Relaxed point defects in SbAsP2In4 (I-42m)

Each is one defect in a periodic cell, named by the atoms that it adds and removes. Nearby atoms may have rearranged, and its site needn't be the most stable one. Unless it was free, the lattice is the bulk crystal's, which may come from another functional.

One As vacancy (As5In24P12Sb6, charge -2, atomic moments summing to 0.5 μB), relaxed in r2SCAN+rVV10:
47
Lattice="3.0447 -9.1341 -6.0929 3.0447 9.1341 -6.0929 9.1341 -3.0447 6.0929" pbc="T T T"
P 6.042 -3.052 -9.201
P 9.08 0.016 -9.111
In 5.029 1.12 -7.779
In 4.602 -4.571 -7.702
In 7.055 -1.093 -7.708
Sb 8.943 -2.792 -6.198
Sb 3.214 2.815 -6.195
As 6.12 -6.017 -6.093
As 6.079 6.057 -6.088
Sb 3.236 -2.853 -5.99
Sb 8.962 2.849 -5.977
In 4.679 -7.488 -4.487
In 13.573 -4.664 -4.523
In 7.613 -4.551 -4.463
In 10.717 -1.427 -4.492
In 5.114 -1.13 -4.535
In 7.144 1.105 -4.497
In 4.578 4.576 -4.49
P 3.073 -6.056 -3.075
P 12.172 -3.043 -3.085
P 3.12 -0.033 -3.067
P 9.16 -6.074 -3.032
P 6.127 -3.058 -2.995
P 9.119 -0.004 -3.047
P 12.189 3.034 -3.04
P 6.063 3.056 -3.038
P 9.107 6.093 -3.032
In 10.612 -10.594 -1.628
In 7.637 -7.644 -1.613
In 4.554 -4.543 -1.59
In 10.648 -4.506 -1.59
In 1.627 -1.583 -1.641
In 7.737 -1.626 -1.582
In 10.657 1.491 -1.629
In 4.472 1.615 -1.613
In 7.561 4.573 -1.609
As 9.098 3.014 -0.068
As 9.181 -9.081 -0.02
Sb 0.026 0 0.006
Sb 6.064 -0.022 -0.001
As 9.119 -3.117 0.068
In 10.678 -7.59 1.582
In 7.575 -4.597 1.628
In 10.646 -1.626 1.633
In 7.667 1.566 1.617
In 4.443 -1.583 1.651
P 9.166 -0.004 3.034

One P vacancy (As6In24P11Sb6, charge +1), relaxed in r2SCAN+rVV10:
47
Lattice="3.0447 -9.1341 -6.0929 3.0447 9.1341 -6.0929 9.1341 -3.0447 6.0929" pbc="T T T"
Sb 6.108 0.036 -12.11
P 6.088 -3.061 -9.14
P 9.17 -0.006 -9.091
In 4.665 1.488 -7.857
In 4.651 -4.643 -7.693
In 7.561 -1.484 -7.717
As 6.096 0.036 -6.177
Sb 3.041 -3.079 -6.058
Sb 9.14 -3.061 -6.102
As 6.044 -6.104 -6.01
As 12.231 0.011 -6.013
In 13.638 -4.667 -4.492
In 7.565 -4.64 -4.468
In 10.705 -1.465 -4.476
In 4.62 -1.408 -4.526
In 7.513 1.459 -4.476
In 4.608 4.622 -4.487
In 4.582 -7.508 -4.295
P 12.182 -3.069 -3.092
P 6.081 -3.018 -3.115
P 3.048 0.018 -3.06
P 9.104 -0.004 -3.072
P 9.164 -6.095 -3.047
P 6.053 3.044 -3.046
P 12.158 3.065 -2.995
P 9.138 6.087 -3.03
In 4.492 -4.488 -1.724
In 10.606 -10.593 -1.6
In 7.736 -7.666 -1.591
In 10.592 -4.505 -1.601
In 7.652 -1.58 -1.627
In 1.591 -1.537 -1.618
In 4.468 1.589 -1.588
In 10.554 1.574 -1.627
In 7.663 4.484 -1.639
Sb 12.208 -0.011 -0.081
Sb 6.048 -6.093 -0.046
As 3.02 -3.063 -0.042
As 9.127 -3.033 -0.019
Sb 6.09 0.01 0.004
As 9.122 3.032 -0.014
In 7.662 -4.49 1.59
In 4.513 -1.605 1.591
In 10.605 -1.591 1.597
In 7.701 1.573 1.637
In 10.643 -7.692 1.771
P 9.166 -0.008 3.047

One P vacancy (As6In24P11Sb6, charge +3), relaxed in r2SCAN+rVV10:
47
Lattice="3.0447 -9.1341 -6.0929 3.0447 9.1341 -6.0929 9.1341 -3.0447 6.0929" pbc="T T T"
P 6.079 -3.121 -9.142
P 9.152 -0.1 -9.061
In 4.609 -4.708 -7.743
In 7.496 -1.56 -7.713
In 4.228 1.032 -7.406
As 6.136 -6.049 -6.09
Sb 9.129 -3.063 -6.091
Sb 15.124 -3.053 -6.067
Sb 3.145 -3.025 -6.09
As 6.127 -0.041 -6.082
As 12.139 -0.039 -6.109
Sb 9.136 3.006 -6.097
As 6.01 6.169 -6.069
In 5.017 -7.942 -4.796
In 10.663 -1.451 -4.466
In 7.501 1.496 -4.455
In 7.603 -4.654 -4.427
In 13.629 -4.743 -4.449
In 4.644 -1.419 -4.388
In 4.667 4.597 -4.45
P 9.141 -6.153 -3.051
P 12.085 -3.149 -3.127
P 6.198 -2.966 -3.071
P 9.131 0.048 -3.09
P 3.063 0.069 -3.047
P 6.117 3.073 -3.028
P 9.143 6.097 -3.01
In 10.616 -10.546 -1.664
In 7.671 -7.692 -1.659
In 1.59 -1.48 -1.655
In 10.547 1.614 -1.668
In 10.541 -4.571 -1.619
In 7.762 -1.513 -1.604
In 4.553 1.615 -1.62
In 7.698 4.515 -1.597
In 4.872 -4.06 -1.27
As 9.156 -3.045 -0.016
Sb 6.077 -0.023 -0.001
Sb 12.18 0.077 -0.049
As 9.126 3.023 -0.013
In 10.212 -7.276 1.285
In 7.641 -4.428 1.609
In 10.607 -1.571 1.585
In 7.673 1.562 1.588
In 4.539 -1.614 1.666
P 9.139 -0.01 3.001
P 9.079 -5.979 3.09

One P vacancy (As6In24P11Sb6, charge -1), relaxed in r2SCAN+rVV10:
47
Lattice="3.0447 -9.1341 -6.0929 3.0447 9.1341 -6.0929 9.1341 -3.0447 6.0929" pbc="T T T"
P 6.099 -3.103 -9.134
P 9.192 -0.023 -8.997
In 5.043 1.388 -8.139
In 4.647 -4.662 -7.652
In 7.605 -1.564 -7.649
Sb 3.277 2.914 -6.343
Sb 15.193 -3.053 -6.053
As 6.137 -0.012 -6.134
Sb 9.185 -3.149 -6.036
As 5.878 -6.201 -5.871
In 13.606 -4.709 -4.489
In 10.789 -1.453 -4.497
In 4.66 -1.41 -4.526
In 7.551 1.498 -4.521
In 4.604 4.608 -4.544
In 7.483 -4.683 -4.443
In 4.329 -7.683 -4.057
P 12.203 -3.08 -3.076
P 6.071 -3.005 -3.082
P 3.046 0.014 -3.06
P 9.146 0.019 -3.109
P 9.122 -6.112 -3.017
P 6.029 3.027 -3.037
P 9.125 6.109 -2.996
In 4.104 -4.403 -2.036
In 10.562 -4.467 -1.652
In 7.645 -1.529 -1.672
In 10.592 -10.54 -1.563
In 1.539 -1.534 -1.617
In 10.658 1.52 -1.645
In 7.688 4.429 -1.631
In 7.709 -7.635 -1.455
In 4.399 1.609 -1.528
Sb 5.871 -5.928 -0.196
Sb 12.171 -6.035 -0.038
As 3.034 -3.001 -0.012
As 9.111 -2.987 -0.043
Sb 6.064 0.011 0.018
As 9.156 2.937 -0.025
As 9.321 -8.99 0.211
In 7.582 -4.457 1.528
In 10.688 -1.563 1.519
In 4.48 -1.582 1.656
In 7.675 1.563 1.658
In 10.928 -7.505 1.984
P 9.068 -6.017 3.027
P 9.19 -0.022 3.027

One P vacancy (As6In24P11Sb6, charge -3), relaxed in r2SCAN+rVV10:
47
Lattice="3.0447 -9.1341 -6.0929 3.0447 9.1341 -6.0929 9.1341 -3.0447 6.0929" pbc="T T T"
P 6.068 -3.067 -9.159
P 9.195 -0.06 -9.083
In 4.822 1.66 -8.312
In 7.524 -1.463 -7.701
In 4.631 -4.612 -7.632
As 6.001 0.109 -6.256
Sb 3.152 2.938 -6.233
Sb 9.128 -3.077 -6.111
As 5.965 -6.2 -5.991
Sb 3.168 -9.007 -5.917
In 4.646 -1.428 -4.594
In 7.543 1.471 -4.593
In 4.61 4.646 -4.564
In 7.521 -4.678 -4.51
In 13.629 -4.606 -4.514
In 10.748 -1.468 -4.515
In 4.47 -7.345 -3.838
P 12.123 -3.105 -3.055
P 6.14 -2.971 -3.136
P 3.055 -0.011 -3.057
P 9.149 0.048 -3.108
P 6.066 3.041 -3.096
P 9.089 -6.134 -3.017
P 12.154 3.121 -2.987
P 9.167 6.103 -2.997
In 4.316 -4.656 -2.212
In 7.702 -1.552 -1.676
In 7.669 4.472 -1.655
In 10.584 -4.569 -1.592
In 4.455 1.621 -1.604
In 10.619 1.58 -1.601
In 10.611 -10.589 -1.502
In 7.67 -7.728 -1.501
In 1.577 -1.548 -1.53
Sb 5.991 -5.944 -0.132
As 3.143 -3.136 -0.112
As 9.131 -3.024 -0.011
Sb 6.084 -0.004 -0.013
As 9.113 3.013 0.003
Sb 12.058 -6.2 0.128
As 9.258 -9.029 0.155
In 7.644 -4.512 1.605
In 4.493 -1.648 1.61
In 10.64 -1.559 1.598
In 7.657 1.564 1.667
In 10.792 -7.856 2.235
P 9.155 -0.009 3.075

One P vacancy (As6In24P11Sb6, charge -2, atomic moments summing to 0.6 μB), loosely relaxed in r2SCAN+rVV10:
47
Lattice="3.0447 -9.1341 -6.0929 3.0447 9.1341 -6.0929 9.1341 -3.0447 6.0929" pbc="T T T"
P 6.069 -3.073 -9.164
P 9.172 -0.028 -9.074
In 4.756 1.646 -8.281
In 7.513 -1.464 -7.71
In 4.638 -4.62 -7.643
As 5.997 0.127 -6.28
Sb 3.128 2.953 -6.223
Sb 9.12 -3.07 -6.12
As 5.991 -6.176 -5.994
Sb 3.148 -9.032 -5.917
In 4.646 -1.409 -4.593
In 7.532 1.471 -4.586
In 4.614 4.638 -4.563
In 7.531 -4.66 -4.495
In 13.614 -4.628 -4.502
In 10.733 -1.489 -4.498
In 4.488 -7.331 -3.95
P 6.149 -2.945 -3.136
P 3.061 0.002 -3.056
P 9.143 0.048 -3.114
P 6.062 3.039 -3.094
P 9.093 -6.137 -3.016
P 12.104 -3.136 -3.047
P 12.182 3.093 -2.965
In 4.368 -4.631 -2.163
In 7.708 -1.546 -1.669
In 7.661 4.479 -1.661
In 10.565 -4.585 -1.57
In 4.471 1.611 -1.601
In 10.598 1.578 -1.6
In 10.615 -10.594 -1.512
In 7.679 -7.711 -1.496
In 1.607 -1.543 -1.539
Sb 6.004 -5.956 -0.11
As 3.145 -3.129 -0.105
As 9.132 -3.024 -0.004
Sb 6.095 0.001 -0.004
As 9.104 3.02 -0.004
Sb 12.085 -6.21 0.139
As 9.242 -9.064 0.15
In 7.664 -4.513 1.61
In 4.498 -1.626 1.605
In 10.632 -1.563 1.605
In 7.666 1.569 1.671
In 10.78 -7.882 2.162
P 6.123 -3.032 3.092
P 9.155 -0.008 3.078

One P vacancy (As6In24P11Sb6, charge -4, atomic moments summing to 0.6 μB), relaxed in r2SCAN+rVV10:
47
Lattice="3.0447 -9.1341 -6.0929 3.0447 9.1341 -6.0929 9.1341 -3.0447 6.0929" pbc="T T T"
P 6.069 -3.044 -9.158
P 9.157 -0.034 -9.111
In 4.884 1.695 -8.255
In 4.632 -4.605 -7.65
In 7.52 -1.435 -7.699
As 5.995 0.091 -6.203
Sb 3.157 2.941 -6.199
Sb 9.123 -3.066 -6.107
Sb 3.162 -8.992 -5.95
As 5.973 -6.198 -6.033
In 4.659 -1.474 -4.563
In 7.567 1.456 -4.58
In 7.508 -4.68 -4.516
In 13.633 -4.579 -4.513
In 10.768 -1.46 -4.515
In 4.618 4.659 -4.545
In 4.432 -7.287 -3.894
P 6.126 -3.027 -3.089
P 3.058 -0.026 -3.054
P 9.164 0.035 -3.085
P 6.088 3.043 -3.1
P 9.089 -6.125 -3.026
P 12.147 -3.074 -3.04
In 4.249 -4.714 -2.169
In 7.699 -1.572 -1.674
In 7.672 4.485 -1.651
In 10.601 -4.555 -1.609
In 4.468 1.627 -1.629
In 10.646 1.585 -1.597
In 10.593 -10.583 -1.523
In 7.65 -7.73 -1.521
In 1.574 -1.567 -1.524
Sb 5.991 -5.95 -0.123
As 3.147 -3.137 -0.09
As 9.133 -3.039 -0.005
Sb 6.071 -0.016 -0.014
As 9.122 3.022 0.001
As 9.247 -9.02 0.119
Sb 12.058 -6.201 0.108
In 7.641 -4.526 1.618
In 4.457 -1.637 1.631
In 10.638 -1.567 1.607
In 7.65 1.567 1.652
In 10.815 -7.906 2.195
P 9.127 -6.029 3.082
P 6.11 -3.027 3.082
P 9.146 -0.003 3.064

One interstitial In atom (As6In25P12Sb6, charge +1), relaxed in r2SCAN+rVV10:
49
Lattice="3.0447 -9.1341 -6.0929 3.0447 9.1341 -6.0929 9.1341 -3.0447 6.0929" pbc="T T T"
P 6.111 -3.024 -9.151
P 6.041 2.981 -9.162
In 4.637 -4.634 -7.804
In 7.555 -1.45 -7.709
In 4.607 1.407 -7.718
As 6.026 -6.143 -6.166
Sb 9.128 -3.041 -6.068
As 6.116 0.014 -6.078
As 12.171 -0.016 -6.106
Sb 3.053 3.072 -6.1
As 6.112 6.051 -6.062
Sb 9.116 3.046 -6.031
In 7.456 -4.667 -4.572
In 4.63 -1.526 -4.58
In 4.612 -7.584 -4.478
In 13.637 -4.648 -4.486
In 10.707 -1.443 -4.432
In 7.552 1.45 -4.393
In 4.651 4.635 -4.433
In 10.511 -7.327 -4.241
P 5.899 -3.228 -3.172
P 6.086 -9.137 -3.053
P 12.166 -3.066 -3.065
P 6.113 3.07 -3.01
P 9.148 6.087 -3.027
P 8.912 -5.93 -2.903
P 3.291 -0.133 -2.92
P 9.145 0.013 -2.941
In 7.443 -1.777 -1.827
In 10.836 1.833 -1.821
In 10.614 -10.564 -1.666
In 7.603 -7.699 -1.561
In 4.415 -4.616 -1.601
In 10.54 -4.416 -1.607
In 1.675 -1.583 -1.571
In 4.601 1.61 -1.568
In 7.705 4.51 -1.585
Sb 12.15 -6.1 -0.123
As 9.151 -2.889 0.002
In 9.15 0.022 0
As 9.142 2.972 0.008
Sb 6.133 -0.018 0.058
In 10.647 -7.701 1.545
In 7.685 -4.404 1.56
In 4.497 -1.616 1.657
In 10.848 -1.753 1.839
P 9.334 -5.907 2.857
P 9.147 0.012 2.937
Sb 9.124 -3.056 6.051

One interstitial In atom (As6In25P12Sb6, charge +3), relaxed in r2SCAN+rVV10:
49
Lattice="3.0447 -9.1341 -6.0929 3.0447 9.1341 -6.0929 9.1341 -3.0447 6.0929" pbc="T T T"
P 6.097 -3.019 -9.124
P 6.064 3.011 -9.139
In 4.612 1.402 -7.764
In 4.671 -4.613 -7.723
In 7.563 -1.433 -7.718
As 6.049 -6.15 -6.108
Sb 9.12 -3.044 -6.088
As 6.111 0.041 -6.106
As 12.174 -0.006 -6.098
As 6.107 6.064 -6.078
In 4.64 -1.467 -4.576
In 4.602 -7.589 -4.454
In 7.512 -4.669 -4.549
In 13.647 -4.67 -4.472
In 10.732 -1.479 -4.483
In 7.543 1.506 -4.472
In 4.608 4.688 -4.448
In 10.591 -7.381 -4.253
P 5.955 -3.163 -3.16
P 6.102 -9.143 -3.069
P 12.173 -3.069 -3.088
P 6.077 3.075 -3.075
P 9.129 0.005 -3.041
P 9.138 6.076 -3.005
P 9.017 -5.986 -2.918
P 3.214 -0.096 -2.921
In 7.516 -1.733 -1.851
In 10.733 1.767 -1.845
In 10.577 -10.592 -1.619
In 7.629 -7.723 -1.588
In 4.447 -4.575 -1.595
In 10.611 -4.422 -1.6
In 4.587 1.652 -1.592
In 7.64 4.495 -1.62
In 1.618 -1.592 -1.548
Sb 12.158 -6.095 -0.053
Sb 6.119 -6.067 0.011
As 9.143 -2.904 0.003
Sb 6.138 -0.018 0.043
In 9.148 0.003 0.005
Sb 12.155 0.006 -0.012
As 9.129 2.969 -0.022
Sb 12.153 6.079 -0.015
In 10.641 -7.723 1.571
In 7.653 -4.417 1.606
In 4.501 -1.65 1.674
In 10.782 -1.727 1.855
P 9.273 -5.975 2.905
P 9.16 0 3.031

One interstitial In atom (As6In25P12Sb6, charge -1), relaxed in r2SCAN+rVV10:
49
Lattice="3.0447 -9.1341 -6.0929 3.0447 9.1341 -6.0929 9.1341 -3.0447 6.0929" pbc="T T T"
P 6.108 -3.044 -9.153
P 6.032 2.962 -9.177
P 9.111 -0.024 -9.149
In 4.635 -4.651 -7.806
In 7.556 -1.467 -7.701
In 4.629 1.396 -7.708
As 6.034 -6.139 -6.175
Sb 9.133 -3.037 -6.061
As 6.123 -0.003 -6.069
As 12.161 -0.025 -6.106
Sb 3.072 3.064 -6.122
As 6.104 6.051 -6.08
Sb 9.114 3.047 -6.048
In 7.45 -4.652 -4.572
In 4.628 -1.535 -4.576
In 4.628 -7.577 -4.483
In 13.65 -4.637 -4.466
In 10.725 -1.427 -4.396
In 7.561 1.47 -4.391
In 4.665 4.64 -4.432
In 10.562 -7.312 -4.216
P 5.887 -3.234 -3.166
P 12.167 -3.088 -3.05
P 9.128 0.021 -2.959
P 6.128 3.091 -3.014
P 8.882 -5.95 -2.93
P 3.293 -0.132 -2.927
In 7.433 -1.751 -1.809
In 10.82 1.837 -1.811
In 10.615 -10.573 -1.642
In 7.596 -7.711 -1.569
In 4.404 -4.623 -1.608
In 10.508 -4.437 -1.612
In 1.675 -1.577 -1.589
In 4.613 1.624 -1.58
In 7.725 4.552 -1.579
Sb 12.149 -6.106 -0.142
As 9.143 -2.903 -0.002
In 9.151 0.039 0.017
As 9.14 3.01 -0.006
Sb 6.118 0.008 0.069
In 10.654 -7.704 1.543
In 7.695 -4.404 1.576
In 4.494 -1.601 1.648
In 10.847 -1.733 1.844
P 9.331 -5.931 2.85
P 6.091 -3.038 3.042
P 9.132 -0.022 2.964
Sb 9.13 -3.075 6.055

One interstitial In atom (As6In25P12Sb6, charge +2, atomic moments summing to 0.6 μB), relaxed in r2SCAN+rVV10:
49
Lattice="3.0447 -9.1341 -6.0929 3.0447 9.1341 -6.0929 9.1341 -3.0447 6.0929" pbc="T T T"
P 6.058 2.997 -9.154
P 6.108 -3.023 -9.14
In 4.651 -4.616 -7.763
In 7.56 -1.443 -7.713
In 4.62 1.404 -7.74
As 6.032 -6.138 -6.136
Sb 9.127 -3.044 -6.078
As 6.118 0.025 -6.089
As 12.174 -0.011 -6.102
Sb 3.059 3.065 -6.108
Sb 9.137 3.055 -6.057
As 6.108 6.059 -6.076
In 7.484 -4.666 -4.556
In 4.635 -1.49 -4.573
In 4.61 -7.587 -4.469
In 13.644 -4.659 -4.479
In 10.723 -1.462 -4.455
In 7.548 1.478 -4.428
In 4.638 4.66 -4.438
In 10.545 -7.365 -4.261
P 5.933 -3.187 -3.162
P 6.094 -9.14 -3.059
P 12.174 -3.067 -3.074
P 9.137 0.006 -2.987
P 6.096 3.069 -3.036
P 9.142 6.082 -3.019
P 8.97 -5.964 -2.916
P 3.238 -0.105 -2.928
In 7.476 -1.75 -1.821
In 10.788 1.789 -1.821
In 10.596 -10.58 -1.643
In 7.616 -7.711 -1.574
In 4.434 -4.593 -1.601
In 10.577 -4.422 -1.607
In 1.639 -1.587 -1.564
In 4.58 1.634 -1.58
In 7.678 4.501 -1.602
Sb 12.153 -6.093 -0.083
As 9.147 -2.907 0.004
Sb 6.113 -0.021 0.045
In 9.147 0.014 0.001
As 9.136 2.972 -0.002
In 10.644 -7.712 1.559
In 7.669 -4.414 1.584
In 4.493 -1.635 1.665
In 10.817 -1.728 1.825
P 9.295 -5.948 2.884
P 9.153 0.008 2.983
Sb 9.116 -3.056 6.065

One interstitial Sb atom (As6In24P12Sb7, charge +1), loosely relaxed in r2SCAN+rVV10:
49
Lattice="3.0447 -9.1341 -6.0929 3.0447 9.1341 -6.0929 9.1341 -3.0447 6.0929" pbc="T T T"
Sb 5.98 0.22 -11.78
P 6.117 -3.08 -9.095
P 5.998 3.133 -9.115
P 9.147 0.035 -9.008
In 4.642 -4.655 -7.701
In 7.555 -1.495 -7.682
In 4.62 1.478 -7.67
As 12.162 -0.166 -6.21
Sb 8.928 3.064 -6.235
Sb 3.857 6.792 -6.243
As 6.137 0.027 -6.122
Sb 3.131 3.17 -6.102
As 6.075 -6.094 -6.047
Sb 9.125 -3.072 -6.044
As 6.26 6.001 -5.666
In 4.684 -1.454 -4.584
In 7.525 -4.635 -4.421
In 10.71 -1.467 -4.445
In 7.572 1.437 -4.435
In 4.73 -7.41 -4.251
In 13.493 -4.596 -4.222
In 4.768 4.402 -4.164
P 3.107 0.144 -3.292
P 6.04 -3.005 -3.054
P 9.117 -6.092 -3.018
P 9.168 0.018 -3.038
P 12.061 -2.988 -2.887
P 9.158 5.967 -2.937
P 6.154 2.82 -2.805
In 1.473 -1.596 -2.632
In 10.688 -10.711 -1.68
In 4.335 -4.345 -1.661
In 7.656 -1.542 -1.672
In 10.673 1.673 -1.705
In 10.495 -4.504 -1.552
In 7.695 -7.639 -1.536
In 4.424 1.438 -1.466
In 7.69 4.415 -1.475
Sb 12.172 -6.095 -0.041
As 9.062 -2.985 -0.015
Sb 6.092 -0.083 0.094
As 9.229 3.017 0.082
In 10.587 -7.832 1.396
In 7.431 -4.442 1.392
In 10.564 -1.44 1.465
In 7.668 1.587 1.646
In 4.611 -1.52 1.915
P 8.896 -6.23 2.484
P 9.146 -0.011 3.049

One interstitial Sb atom (As6In24P12Sb7, charge +3), relaxed in r2SCAN+rVV10:
49
Lattice="3.0447 -9.1341 -6.0929 3.0447 9.1341 -6.0929 9.1341 -3.0447 6.0929" pbc="T T T"
P 6.048 2.983 -9.156
P 6.126 -2.992 -9.131
In 4.661 -4.604 -7.803
In 7.576 -1.423 -7.692
In 4.634 1.388 -7.733
As 6.005 -6.156 -6.164
Sb 9.127 -3.032 -6.05
As 6.134 0.037 -6.062
As 12.173 -0.028 -6.104
Sb 3.079 3.106 -6.121
As 6.11 6.056 -6.09
Sb 9.144 3.047 -6.041
In 7.459 -4.68 -4.588
In 4.638 -1.516 -4.6
In 4.595 -7.597 -4.475
In 13.659 -4.651 -4.474
In 10.734 -1.463 -4.426
In 7.546 1.496 -4.389
In 4.654 4.695 -4.414
In 10.47 -7.317 -4.249
P 5.9 -3.228 -3.183
P 6.09 -9.13 -3.061
P 12.186 -3.071 -3.065
P 6.093 3.089 -3.019
P 9.128 6.075 -3.012
P 8.919 -5.942 -2.891
P 3.283 -0.132 -2.915
P 9.139 0.014 -2.921
In 7.435 -1.814 -1.851
In 10.837 1.861 -1.841
In 10.593 -10.581 -1.669
In 7.608 -7.727 -1.555
In 4.425 -4.629 -1.595
In 10.582 -4.422 -1.624
In 1.641 -1.587 -1.573
In 4.593 1.637 -1.579
In 7.665 4.512 -1.585
Sb 12.141 -6.115 -0.105
As 9.169 -2.881 0.012
Sb 6.106 -0.059 0.048
Sb 9.149 0.009 0.008
As 9.127 2.956 0.014
In 10.646 -7.732 1.548
In 7.652 -4.39 1.58
In 4.462 -1.656 1.691
In 10.902 -1.753 1.839
P 9.32 -5.918 2.835
P 9.157 0.014 2.913
Sb 9.11 -3.057 6.042

One interstitial Sb atom (As6In24P12Sb7, charge -1), loosely relaxed in r2SCAN+rVV10:
49
Lattice="3.0447 -9.1341 -6.0929 3.0447 9.1341 -6.0929 9.1341 -3.0447 6.0929" pbc="T T T"
Sb 5.569 2.263 -9.835
P 6.091 -3.127 -9.172
P 9.147 -0.045 -8.986
P 5.359 4.353 -8.432
In 4.633 -4.721 -7.749
In 7.526 -1.583 -7.709
In 4.514 1.011 -7.62
As 6.209 -6.087 -6.161
Sb 3.145 -2.941 -6.228
Sb 3.168 2.995 -6.172
Sb 9.238 -3.043 -6.095
As 6.177 -0.126 -6
In 4.96 -7.717 -4.567
In 13.654 -4.658 -4.486
In 7.633 -4.631 -4.505
In 10.84 -1.419 -4.479
In 7.607 1.474 -4.499
In 4.715 4.624 -4.507
In 4.683 -1.503 -4.399
P 9.069 -6.231 -3.097
P 12.004 -3.246 -3.082
P 6.241 -3.022 -3.059
P 9.205 0.021 -3.084
P 6.139 3.014 -3.061
P 3.065 -0.063 -3.034
P 9.098 6.182 -2.908
In 10.422 -4.625 -1.682
In 1.634 -1.766 -1.68
In 4.576 1.523 -1.656
In 10.681 1.575 -1.671
In 4.605 -4.281 -1.598
In 7.791 -1.55 -1.637
In 7.719 4.433 -1.601
In 10.688 -10.607 -1.493
In 7.681 -7.731 -1.55
Sb 6.063 -6.046 -0.065
As 9.148 -3.066 0.001
Sb 0.136 -0.132 -0.028
Sb 6.12 -0.06 0.009
As 9.195 2.967 -0.007
As 9.252 -9.022 0.056
As 3.161 -2.911 0.163
In 10.457 -7.148 1.513
In 7.454 -4.295 1.585
In 10.681 -1.602 1.581
In 7.717 1.531 1.608
In 4.535 -1.492 1.806
P 8.88 -5.829 2.983
P 9.154 -0.078 3.032

One interstitial Sb atom (As6In24P12Sb7, charge -3), relaxed in r2SCAN+rVV10:
49
Lattice="3.0447 -9.1341 -6.0929 3.0447 9.1341 -6.0929 9.1341 -3.0447 6.0929" pbc="T T T"
Sb 5.984 -0.275 -11.931
P 8.97 -0.018 -9.092
P 6.043 3.08 -9.115
P 6.198 -3.064 -9.013
In 7.542 -1.444 -7.568
In 4.58 1.535 -7.646
In 4.876 -4.655 -7.492
Sb 9.191 -3.115 -6.105
As 6.006 0.023 -6.037
As 6.192 -6.186 -5.886
In 10.792 -1.463 -4.562
In 7.535 1.561 -4.553
In 4.589 4.698 -4.513
In 4.504 -7.576 -4.448
In 7.593 -4.572 -4.381
In 4.534 -1.437 -4.405
In 13.399 -4.883 -4.143
In 11.393 -6.906 -3.632
P 9.127 -0.054 -3.276
P 5.898 3.006 -3.162
P 6.015 -3.03 -3.054
P 2.815 -0.059 -3.089
P 8.983 5.935 -2.958
P 9.143 -5.816 -2.859
P 12.12 -2.927 -2.945
In 8.073 -8.019 -2.107
In 7.554 -1.449 -1.751
In 10.483 1.552 -1.803
In 4.288 1.436 -1.668
In 7.574 4.279 -1.678
In 4.598 -4.616 -1.588
In 1.421 -1.646 -1.627
In 10.659 -10.864 -1.516
In 10.476 -4.203 -1.39
Sb 6.752 0.949 -0.653
Sb 6.277 -6.324 -0.197
Sb 12.18 -6.022 -0.057
As 3.018 -3.099 -0.132
As 9.098 2.923 -0.079
As 9.261 -9.197 -0.046
Sb 12.06 0.089 -0.003
As 8.877 -2.813 0.121
In 10.614 -7.636 1.576
In 7.471 -4.529 1.574
In 4.273 -1.648 1.615
In 10.463 -1.456 1.687
Sb 6.642 -0.346 1.776
P 9.058 -6.095 2.934
P 9.325 -0.063 3.444

One interstitial Sb atom (As6In24P12Sb7, charge +2, atomic moments summing to 0.5 μB), relaxed in r2SCAN+rVV10:
49
Lattice="3.0447 -9.1341 -6.0929 3.0447 9.1341 -6.0929 9.1341 -3.0447 6.0929" pbc="T T T"
P 6.098 -3.065 -9.104
P 9.139 -0.025 -9.111
P 6.049 2.973 -9.138
In 4.66 -4.664 -7.712
In 7.552 -1.472 -7.681
In 4.611 1.366 -7.743
As 6.033 -6.217 -6.128
As 6.134 0.038 -6.067
Sb 9.117 -3.052 -6.02
As 12.155 -0.018 -6.027
In 7.468 -4.733 -4.564
In 4.618 -1.481 -4.586
In 13.628 -4.739 -4.457
In 4.627 4.695 -4.461
In 4.599 -7.626 -4.433
In 10.71 -1.463 -4.385
In 7.551 1.517 -4.403
In 10.54 -7.457 -4.212
P 5.842 -3.28 -3.225
P 12.169 -3.115 -3.076
P 6.087 3.118 -3.053
P 3.24 -0.034 -2.98
P 8.956 -6.024 -2.917
P 9.127 0.047 -2.915
In 7.426 -1.849 -1.955
In 10.855 1.96 -1.942
In 4.418 -4.632 -1.576
In 10.558 -4.461 -1.633
In 1.697 -1.516 -1.577
In 4.611 1.645 -1.611
In 7.66 4.546 -1.615
In 10.6 -10.596 -1.517
In 7.615 -7.735 -1.526
Sb 9.14 0.077 -0.151
Sb 12.161 -6.093 -0.102
As 9.174 -2.844 -0.068
Sb 12.191 0.087 -0.107
As 3.082 -3.046 0.01
Sb 6.123 -0.074 -0.024
As 9.086 2.942 -0.035
Sb 12.16 6.008 0.029
Sb 6.131 -6.051 0.071
In 10.678 -7.703 1.563
In 7.697 -4.313 1.564
In 4.504 -1.624 1.692
In 10.794 -1.64 1.814
P 9.403 -5.816 2.802
P 6.119 -3.016 3.104
P 9.124 -0.03 3.099
